Relaxed structures: TaVGe

Films of TaVGe with (010) faces were cut to different thicknesses. Each has the bulk's composition, and bare surfaces. Indices refer to the conventional cell of the ordered crystal (Pnma). The in-plane lattice was held at the bulk's, and all atoms relaxed.

TaVGe (Pnma), relaxed in r2SCAN+D3(BJ)-ATM:
{"group": "Pnma", "cell": {"a": 6.574, "b": 3.432, "c": 7.978}, "sites": [["Ge", "4c", 0.2493, 0.75, 0.6385], ["Ta", "4c", 0.0508, 0.25, 0.8333], ["V", "4c", 0.1295, 0.25, 0.4396]]}

The (010) surface of TaVGe (Pnma), 3.4 Å film, relaxed in r2SCAN:
12
Lattice="8.001 0 0 0 6.5903 0 0 0 14.7052" pbc="T T F"
Ge 5.038 1.816 6.199
Ge 6.963 5.111 6.199
V 7.656 2.73 6.505
V 4.345 6.025 6.505
Ta 2.676 2.753 6.907
Ta 1.324 6.048 6.907
Ta 6.677 0.542 7.798
Ta 5.325 3.837 7.798
V 3.656 0.565 8.2
V 0.345 3.86 8.2
Ge 1.038 1.479 8.506
Ge 2.963 4.774 8.506

The (010) surface of TaVGe (Pnma), 3.4 Å film, relaxed in PBEsol:
12
Lattice="7.9589 0 0 0 6.5824 0 0 0 14.7052" pbc="T T F"
Ge 5.051 1.799 6.198
Ge 6.887 5.09 6.198
V 7.646 2.723 6.519
V 4.292 6.014 6.519
Ta 2.693 2.764 6.903
Ta 1.287 6.055 6.903
Ta 6.672 0.527 7.803
Ta 5.266 3.819 7.803
V 3.667 0.568 8.187
V 0.313 3.859 8.187
Ge 1.072 1.492 8.507
Ge 2.907 4.784 8.507

The (010) surface of TaVGe (Pnma), 3.4 Å film, relaxed in r2SCAN+D3(BJ)-ATM:
12
Lattice="7.9783 0 0 0 6.5741 0 0 0 14.7052" pbc="T T F"
Ge 5.024 1.811 6.193
Ge 6.943 5.098 6.193
V 7.638 2.721 6.504
V 4.329 6.008 6.504
Ta 2.665 2.75 6.905
Ta 1.324 6.037 6.905
Ta 6.655 0.537 7.8
Ta 5.313 3.824 7.8
V 3.649 0.566 8.201
V 0.34 3.853 8.201
Ge 1.035 1.476 8.512
Ge 2.954 4.763 8.512

The (010) surface of TaVGe (Pnma), 5.1 Å film, spin-polarized, relaxed in r2SCAN:
18
Lattice="8.001 0 0 0 6.5903 0 0 0 16.4104" pbc="T T F"
Ge 5.143 1.719 6.297
Ge 6.859 5.014 6.297
V 7.551 2.549 6.491
V 4.45 5.844 6.491
Ta 2.769 2.791 6.709
Ta 1.231 6.086 6.709
Ta 6.636 0.343 8.205
V 3.514 0.897 8.205
Ge 1.022 1.583 8.205
Ta 5.365 3.638 8.205
V 0.487 4.192 8.205
Ge 2.979 4.878 8.205
Ta 2.769 2.791 9.702
Ta 1.231 6.086 9.702
V 7.551 2.549 9.919
V 4.45 5.844 9.919
Ge 5.143 1.719 10.114
Ge 6.859 5.014 10.114

The (010) surface of TaVGe (Pnma), 5.1 Å film, spin-polarized, relaxed in PBEsol:
18
Lattice="7.9589 0 0 0 6.5824 0 0 0 16.4104" pbc="T T F"
Ge 5.095 1.759 6.26
Ge 6.843 5.05 6.26
V 7.457 2.649 6.638
V 4.482 5.94 6.638
Ta 2.656 2.732 6.736
Ta 1.323 6.024 6.736
Ta 6.474 0.296 8.205
V 3.521 0.859 8.205
Ge 0.937 1.486 8.205
Ta 5.465 3.587 8.205
V 0.458 4.15 8.205
Ge 3.042 4.777 8.205
Ta 2.656 2.732 9.674
Ta 1.323 6.024 9.674
V 7.457 2.649 9.772
V 4.482 5.94 9.772
Ge 5.095 1.759 10.15
Ge 6.843 5.05 10.15

The (010) surface of TaVGe (Pnma), 5.1 Å film, spin-polarized, relaxed in r2SCAN+D3(BJ)-ATM:
18
Lattice="7.9783 0 0 0 6.5741 0 0 0 16.4104" pbc="T T F"
Ge 5.129 1.717 6.297
Ge 6.838 5.004 6.297
V 7.537 2.543 6.492
V 4.43 5.83 6.492
Ta 2.754 2.784 6.701
Ta 1.236 6.071 6.701
Ta 6.615 0.343 8.205
V 3.507 0.894 8.205
Ge 1.02 1.573 8.205
Ta 5.353 3.63 8.205
V 0.483 4.181 8.205
Ge 2.969 4.86 8.205
Ta 2.754 2.784 9.71
Ta 1.236 6.071 9.71
V 7.537 2.543 9.918
V 4.43 5.83 9.918
Ge 5.129 1.717 10.113
Ge 6.838 5.004 10.113

The (010) surface of TaVGe (Pnma), 6.8 Å film, relaxed in r2SCAN:
24
Lattice="8.001 0 0 0 6.5903 0 0 0 18.1156" pbc="T T F"
Ge 5.068 1.753 6.23
Ge 6.934 5.048 6.23
V 7.517 2.674 6.629
V 4.485 5.969 6.629
Ta 2.666 2.799 6.688
Ta 1.335 6.095 6.688
Ta 6.573 0.368 8.064
Ta 5.428 3.664 8.064
V 3.493 0.86 8.192
Ge 1.036 1.554 8.233
V 0.507 4.156 8.192
Ge 2.964 4.849 8.233
Ge 5.037 1.741 9.882
V 7.494 2.435 9.923
Ge 6.965 5.036 9.882
V 4.508 5.73 9.923
Ta 2.573 2.927 10.052
Ta 1.428 6.222 10.052
Ta 6.666 0.496 11.428
Ta 5.335 3.791 11.428
V 3.516 0.621 11.487
V 0.484 3.917 11.487
Ge 1.067 1.542 11.886
Ge 2.933 4.837 11.886

The (010) surface of TaVGe (Pnma), 6.8 Å film, relaxed in PBEsol:
24
Lattice="7.9589 0 0 0 6.5824 0 0 0 18.1156" pbc="T T F"
Ge 5.066 1.745 6.248
Ge 6.873 5.036 6.248
V 7.497 2.669 6.651
Ta 2.669 2.798 6.704
V 4.441 5.96 6.651
Ta 1.31 6.089 6.704
Ta 6.55 0.367 8.078
Ta 5.388 3.658 8.078
V 3.484 0.859 8.206
Ge 1.045 1.555 8.238
V 0.496 4.15 8.206
Ge 2.934 4.847 8.238
Ge 5.025 1.736 9.877
V 7.463 2.433 9.91
Ge 6.914 5.027 9.877
V 4.475 5.724 9.91
Ta 2.57 2.924 10.037
Ta 1.409 6.215 10.037
Ta 6.649 0.493 11.411
Ta 5.29 3.784 11.411
V 3.518 0.623 11.465
V 0.462 3.914 11.465
Ge 1.086 1.546 11.867
Ge 2.893 4.837 11.867

The (010) surface of TaVGe (Pnma), 6.8 Å film, relaxed in r2SCAN+D3(BJ)-ATM:
24
Lattice="7.9783 0 0 0 6.5741 0 0 0 18.1156" pbc="T T F"
Ge 5.055 1.748 6.233
Ge 6.912 5.035 6.233
V 7.5 2.663 6.629
V 4.467 5.95 6.629
Ta 2.657 2.796 6.688
Ta 1.332 6.083 6.688
Ta 6.557 0.367 8.067
Ta 5.41 3.654 8.067
V 3.484 0.859 8.194
Ge 1.036 1.552 8.237
V 0.505 4.146 8.194
Ge 2.953 4.839 8.237
Ge 5.025 1.735 9.879
V 7.474 2.428 9.922
Ge 6.943 5.023 9.879
V 4.494 5.715 9.922
Ta 2.568 2.92 10.049
Ta 1.421 6.207 10.049
Ta 6.646 0.491 11.428
Ta 5.322 3.778 11.428
V 3.511 0.625 11.486
V 0.478 3.912 11.486
Ge 1.066 1.539 11.882
Ge 2.923 4.826 11.882
